Relaxed structures: Fm-3m Ca(111) on P-31m Ta2N(0001)

7 cells of Ca(111) on 4 of Ta2N(0001), with [2-31] along [11-20]; the film is strained by +1.6% and +1.6% in the plane and −0.4% along its normal. The learned potential PET-MAD placed the film on the substrate, for up to three pairs of terminations. DFT then relaxed up to 6 Å on each side of the interface, with the rest of the substrate held and the rest of the film rigid, and the same atoms of each slab alone.

The interface (Ca28N36Ta72), relaxed in r2SCAN+rVV10:
136
Lattice="10.5583 0 0 -5.2791 9.1437 0 0 0 38.4" pbc="T T F"
Ta 1.82 0.002 6.897
Ta 7.099 0.002 6.897
Ta -0.909 1.582 6.899
Ta 4.37 1.582 6.899
Ta 1.73 3.003 6.896
Ta 7.009 3.003 6.896
Ta -0.82 4.574 6.897
Ta 4.46 4.574 6.897
Ta -3.549 6.154 6.899
Ta 1.73 6.154 6.899
Ta -0.91 7.575 6.896
Ta 4.369 7.575 6.896
N 0.001 0.003 8.046
N 5.28 0.003 8.046
N -2.639 4.574 8.046
N 2.64 4.574 8.046
Ta 3.526 -0.001 9.249
Ta 8.805 -0.001 9.249
Ta -1.76 3.051 9.249
Ta 3.52 3.051 9.249
Ta 0.886 4.571 9.249
Ta 6.165 4.571 9.249
Ta -4.399 7.622 9.249
Ta 0.88 7.622 9.249
Ta 0.879 1.52 9.25
Ta 6.158 1.52 9.25
Ta -1.76 6.092 9.25
Ta 3.519 6.092 9.25
N 2.641 1.526 10.488
N 7.92 1.526 10.488
N 0.001 3.049 10.488
N 5.28 3.049 10.488
N 0.001 6.097 10.488
N 5.28 6.097 10.488
N -2.639 7.62 10.488
N 2.641 7.62 10.488
Ta 1.76 0 11.734
Ta 7.039 0 11.734
Ta -0.88 1.524 11.734
Ta 4.399 1.524 11.734
Ta 1.76 3.048 11.734
Ta 7.039 3.048 11.734
Ta -0.88 4.572 11.734
Ta 4.399 4.572 11.734
Ta -3.519 6.096 11.734
Ta 1.76 6.096 11.734
Ta -0.88 7.62 11.734
Ta 4.399 7.62 11.734
N 0 0 12.947
N 5.279 0 12.947
N -2.64 4.572 12.947
N 2.64 4.572 12.947
Ta 3.519 0 14.159
Ta 8.798 0 14.159
Ta 0.88 1.524 14.159
Ta 6.159 1.524 14.159
Ta -1.76 3.048 14.159
Ta 3.519 3.048 14.159
Ta 0.88 4.572 14.159
Ta 6.159 4.572 14.159
Ta -1.76 6.096 14.159
Ta 3.52 6.096 14.159
Ta -4.399 7.62 14.159
Ta 0.88 7.62 14.159
N 2.639 1.517 15.412
N 7.93 1.529 15.417
N -0.009 3.041 15.418
N 5.291 3.051 15.408
N -0.007 6.087 15.409
N 5.275 6.108 15.414
N -2.649 7.629 15.415
N 2.646 7.616 15.411
Ta 4.411 1.534 16.645
Ta 4.411 4.573 16.648
Ta 1.753 6.091 16.647
Ta -0.881 7.615 16.644
Ta 1.763 0.015 16.694
Ta 7.064 0.004 16.651
Ta -0.887 1.54 16.706
Ta 1.751 3.031 16.657
Ta 7.046 3.046 16.677
Ta -0.877 4.567 16.676
Ta -3.53 6.115 16.664
Ta 4.388 7.625 16.695
N 5.302 0.004 17.806
N 2.628 4.557 17.812
N -0.011 0.023 17.896
N -2.634 4.573 17.855
Ta 3.521 0.038 19.031
Ta 3.557 3.004 19.019
Ta 3.51 6.1 19.041
Ta -1.751 6.16 19.034
Ta 0.924 7.571 19
Ta 6.196 1.532 19.08
Ta 0.845 4.568 19.08
Ta 6.124 4.594 19.053
Ta -4.376 7.61 19.104
Ta 8.766 0.021 19.167
Ta 0.878 1.572 19.16
Ta -1.756 3.06 19.192
N 5.247 3.042 20.091
N 0.031 6.15 20.103
N 5.272 6.087 20.101
N -2.604 7.647 20.112
N 2.657 1.492 20.223
N 2.694 7.564 20.223
N 7.836 1.523 20.385
N 0.033 3.134 20.392
Ca 2.187 3.285 21.778
Ca 1.351 8.68 21.808
Ca 9.665 1.537 21.948
Ca -0.873 5.127 21.917
Ca 6.506 3.104 21.951
Ca 4.39 6.913 22.003
Ca -2.756 8.927 22.008
Ca 3.655 2.318 25.208
Ca 6.638 5.07 25.212
Ca 2.72 6.211 25.243
Ca 7.389 1.054 25.288
Ca -0.179 3.591 25.304
Ca -0.912 7.587 25.266
Ca -4.77 8.9 25.276
Ca 5.081 0.607 28.466
Ca 1.31 1.913 28.466
Ca 8.098 3.22 28.466
Ca 4.327 4.526 28.466
Ca 0.556 5.832 28.466
Ca -3.215 7.138 28.466
Ca 3.572 8.445 28.466
Ca 2.823 0.166 31.59
Ca 9.61 1.472 31.59
Ca 5.839 2.778 31.59
Ca 2.069 4.084 31.59
Ca -1.702 5.391 31.59
Ca 5.085 6.697 31.59
Ca 1.314 8.003 31.59

The strained slab of Fm-3m Ca(111) alone (Ca28), relaxed in r2SCAN+rVV10:
28
Lattice="10.5583 0 0 -5.2791 9.1437 0 0 0 23.04" pbc="T T F"
Ca 2.791 0.18 6.816
Ca 9.577 1.488 6.824
Ca 5.806 2.794 6.818
Ca 2.036 4.099 6.817
Ca -1.735 5.405 6.822
Ca 5.052 6.712 6.821
Ca 1.282 8.018 6.822
Ca 7.317 1.059 9.923
Ca 3.545 2.367 9.921
Ca -0.223 3.673 9.923
Ca 6.564 4.976 9.924
Ca 2.792 6.286 9.922
Ca -0.979 7.592 9.922
Ca -4.746 8.896 9.923
Ca 5.061 0.625 13.1
Ca 1.29 1.931 13.1
Ca 8.078 3.237 13.1
Ca 4.307 4.543 13.1
Ca 0.536 5.85 13.1
Ca -3.235 7.156 13.1
Ca 3.553 8.462 13.1
Ca 2.803 0.183 16.224
Ca 9.591 1.49 16.224
Ca 5.82 2.796 16.224
Ca 2.049 4.102 16.224
Ca -1.722 5.408 16.224
Ca 5.066 6.715 16.224
Ca 1.295 8.021 16.224

The interface (Ca28N36Ta72), relaxed in r2SCAN+rVV10:
136
Lattice="10.5583 0 0 -5.2791 9.1437 0 0 0 40.32" pbc="T T F"
N 2.642 1.527 7.363
N 7.921 1.527 7.363
N 0.002 6.098 7.363
N 5.281 6.098 7.363
Ta 1.798 0.024 8.329
Ta 7.077 0.024 8.329
Ta 4.363 1.557 8.334
Ta 9.643 1.557 8.334
Ta 1.758 3.008 8.325
Ta 7.037 3.008 8.325
Ta -0.842 4.596 8.329
Ta 4.437 4.596 8.329
Ta 1.724 6.129 8.334
Ta 7.003 6.129 8.334
Ta -0.882 7.58 8.325
Ta 4.397 7.58 8.325
N 0.002 0.004 9.537
N 5.282 0.004 9.537
N -2.637 4.576 9.537
N 2.642 4.576 9.537
Ta 3.515 0 10.712
Ta 8.794 0 10.712
Ta 0.887 1.527 10.717
Ta 6.166 1.527 10.717
Ta 3.519 3.042 10.71
Ta 8.798 3.042 10.71
Ta 0.876 4.572 10.712
Ta 6.155 4.572 10.712
Ta -1.753 6.099 10.717
Ta 3.526 6.099 10.717
Ta 0.88 7.614 10.71
Ta 6.159 7.614 10.71
N 2.642 1.526 11.962
N 7.921 1.526 11.962
N -0.001 3.049 11.957
N 5.278 3.049 11.957
N 0.002 6.097 11.962
N 5.281 6.097 11.962
N -2.64 7.621 11.957
N 2.639 7.621 11.957
Ta 1.76 0 13.208
Ta 7.039 0 13.208
Ta -0.88 1.524 13.208
Ta 4.399 1.524 13.208
Ta 1.76 3.048 13.208
Ta 7.039 3.048 13.208
Ta -0.88 4.572 13.208
Ta 4.399 4.572 13.208
Ta -3.519 6.096 13.208
Ta 1.76 6.096 13.208
Ta -0.88 7.62 13.208
Ta 4.399 7.62 13.208
N 0 0 14.421
N 5.279 0 14.421
N -2.64 4.572 14.421
N 2.64 4.572 14.421
Ta 3.519 0 15.634
Ta 8.798 0 15.634
Ta 0.88 1.524 15.634
Ta 6.159 1.524 15.634
Ta -1.76 3.048 15.634
Ta 3.519 3.048 15.634
Ta 0.88 4.572 15.634
Ta 6.159 4.572 15.634
Ta -1.76 6.096 15.634
Ta 3.52 6.096 15.634
Ta -4.399 7.62 15.634
Ta 0.88 7.62 15.634
N 2.639 1.504 16.881
N 7.936 1.53 16.882
N -0.01 3.033 16.893
N 5.279 3.048 16.873
N 0.001 6.095 16.864
N 5.265 6.104 16.882
N -2.649 7.636 16.894
N 2.658 7.62 16.895
Ta 7.065 0.008 18.123
Ta 4.418 1.529 18.122
Ta 1.757 3.025 18.117
Ta 7.029 3.063 18.12
Ta -0.898 4.584 18.1
Ta 4.396 4.556 18.125
Ta 1.763 6.075 18.098
Ta 7.022 6.116 18.121
Ta -0.861 7.634 18.095
Ta -0.879 1.535 18.192
Ta 4.395 7.612 18.19
Ta -3.511 9.142 18.192
N 2.613 4.532 19.291
N 7.893 4.614 19.291
N 0.045 9.143 19.291
N 10.555 -0.001 19.38
Ta 0.762 4.524 20.417
Ta -1.743 6.21 20.433
Ta 0.966 7.545 20.417
Ta 3.514 2.991 20.544
Ta -1.778 3.082 20.493
Ta 6.1 4.606 20.535
Ta 3.492 6.062 20.506
Ta -1.733 9.143 20.492
Ta 0.804 1.574 20.645
Ta 6.199 1.553 20.554
Ta -4.32 7.664 20.641
Ta 3.496 9.052 20.626
N 5.277 3.052 21.511
N -0.084 3.097 21.72
N 2.623 7.526 21.721
N -2.551 7.659 21.723
Ca 1.447 4.153 23.329
Ca -2.465 5.814 23.338
Ca 0.948 8.372 23.318
Ca 2.25 0.238 23.388
Ca 9.214 1.851 23.391
Ca 4.329 7.098 23.396
Ca 5.246 3.087 23.718
Ca -0.027 0.058 26.665
Ca 6.811 1.326 26.697
Ca 2.928 2.65 26.7
Ca -0.823 4.004 26.679
Ca 6.01 5.344 26.702
Ca 2.223 6.543 26.68
Ca -1.49 7.911 26.685
Ca 4.493 0.935 29.869
Ca 0.723 2.241 29.869
Ca 7.51 3.548 29.869
Ca 3.739 4.854 29.869
Ca -0.031 6.16 29.869
Ca -3.802 7.466 29.869
Ca 2.985 8.773 29.869
Ca 2.235 0.494 32.993
Ca 9.023 1.8 32.993
Ca 5.252 3.106 32.993
Ca 1.481 4.412 32.993
Ca -2.29 5.719 32.993
Ca 4.498 7.025 32.993
Ca 0.727 8.331 32.993

The interface (Ca28N36Ta72), relaxed in r2SCAN+rVV10:
136
Lattice="10.5583 0 0 -5.2791 9.1437 0 0 0 40.32" pbc="T T F"
N 2.641 1.526 7.39
N 7.92 1.526 7.39
N 0.004 3.047 7.387
N 5.283 3.047 7.387
N 0.001 6.098 7.39
N 5.28 6.098 7.39
N -2.636 7.619 7.387
N 2.643 7.619 7.387
Ta 1.799 0.001 8.335
Ta 7.079 0.001 8.335
Ta -0.899 1.562 8.337
Ta 4.38 1.562 8.337
Ta 1.743 3.018 8.335
Ta 7.022 3.018 8.335
Ta -0.84 4.573 8.335
Ta 4.439 4.573 8.335
Ta -3.538 6.134 8.337
Ta 1.741 6.134 8.337
Ta -0.897 7.59 8.335
Ta 4.382 7.59 8.335
N 0.003 0.003 9.567
N 5.282 0.003 9.567
N -2.637 4.575 9.567
N 2.642 4.575 9.567
Ta 0.882 1.527 10.754
Ta 6.161 1.527 10.754
Ta -1.758 3.045 10.75
Ta 3.521 3.045 10.75
Ta 0.879 4.571 10.751
Ta 6.158 4.571 10.751
Ta -1.758 6.098 10.754
Ta 3.522 6.098 10.754
Ta -4.398 7.616 10.75
Ta 0.881 7.616 10.75
Ta -1.761 9.142 10.751
Ta 3.518 9.142 10.751
N 2.64 1.526 11.991
N 7.919 1.526 11.991
N 0 3.049 11.99
N 5.279 3.049 11.99
N 0 6.098 11.991
N 5.28 6.098 11.991
N -2.64 7.621 11.99
N 2.639 7.621 11.99
Ta 1.76 0 13.244
Ta 7.039 0 13.244
Ta -0.88 1.524 13.244
Ta 4.399 1.524 13.244
Ta 1.76 3.048 13.244
Ta 7.039 3.048 13.244
Ta -0.88 4.572 13.244
Ta 4.399 4.572 13.244
Ta -3.519 6.096 13.244
Ta 1.76 6.096 13.244
Ta -0.88 7.62 13.244
Ta 4.399 7.62 13.244
N 0 0 14.457
N 5.279 0 14.457
N -2.64 4.572 14.457
N 2.64 4.572 14.457
Ta 3.517 0.004 15.663
Ta 8.803 0.009 15.671
Ta 0.885 1.524 15.662
Ta 6.161 1.53 15.659
Ta -1.756 3.048 15.663
Ta 3.519 3.052 15.666
Ta 0.881 4.569 15.661
Ta 6.157 4.577 15.663
Ta -1.761 6.106 15.652
Ta 3.527 6.109 15.656
Ta 0.889 7.622 15.658
Ta 6.154 7.623 15.668
N 2.644 1.51 16.915
N 7.932 1.541 16.919
N -0.009 3.038 16.914
N 5.28 3.052 16.895
N 0.001 6.098 16.887
N 5.261 6.106 16.919
N -2.643 7.64 16.912
N 2.661 7.619 16.917
Ta 7.046 0.009 18.135
Ta 4.422 1.523 18.144
Ta 1.761 3.041 18.139
Ta -0.906 4.586 18.124
Ta -3.523 6.101 18.129
Ta 1.767 6.068 18.125
Ta -0.854 7.641 18.12
Ta 1.765 0.003 18.202
Ta -0.873 1.533 18.204
Ta 7.033 3.071 18.15
Ta 4.385 4.563 18.151
Ta 4.398 7.621 18.211
N 0 0.012 19.425
N 5.332 0.006 19.364
N 2.62 4.538 19.371
N -2.663 4.623 19.365
Ta 0.707 4.492 20.43
Ta -1.739 6.306 20.423
Ta 1.028 7.506 20.437
Ta 3.529 0.043 20.516
Ta 3.51 2.925 20.546
Ta 8.749 3.043 20.526
Ta 6.055 4.683 20.542
Ta 3.546 6.091 20.538
Ta 0.853 1.609 20.639
Ta 6.287 1.576 20.551
Ta -4.314 7.644 20.63
Ta 3.474 9.097 20.631
Ca 1.703 4.477 23.313
Ca -2.234 5.637 23.328
Ca 0.748 8.469 23.324
Ca 2.301 0.506 23.428
Ca 9.175 1.801 23.432
Ca 5.357 3.138 23.366
Ca 4.592 7.1 23.433
Ca 0.089 0.142 26.705
Ca 6.874 1.452 26.662
Ca 3.106 2.759 26.65
Ca -0.651 4.066 26.655
Ca 6.121 5.367 26.658
Ca 2.336 6.693 26.655
Ca -1.424 7.964 26.661
Ca 4.612 1.021 29.874
Ca 0.841 2.327 29.874
Ca 7.628 3.633 29.874
Ca 3.858 4.939 29.874
Ca 0.087 6.246 29.874
Ca -3.684 7.552 29.874
Ca 3.103 8.858 29.874
Ca 2.354 0.579 32.998
Ca 9.141 1.885 32.998
Ca 5.37 3.192 32.998
Ca 1.599 4.498 32.998
Ca -2.171 5.804 32.998
Ca 4.616 7.111 32.998
Ca 0.845 8.417 32.998
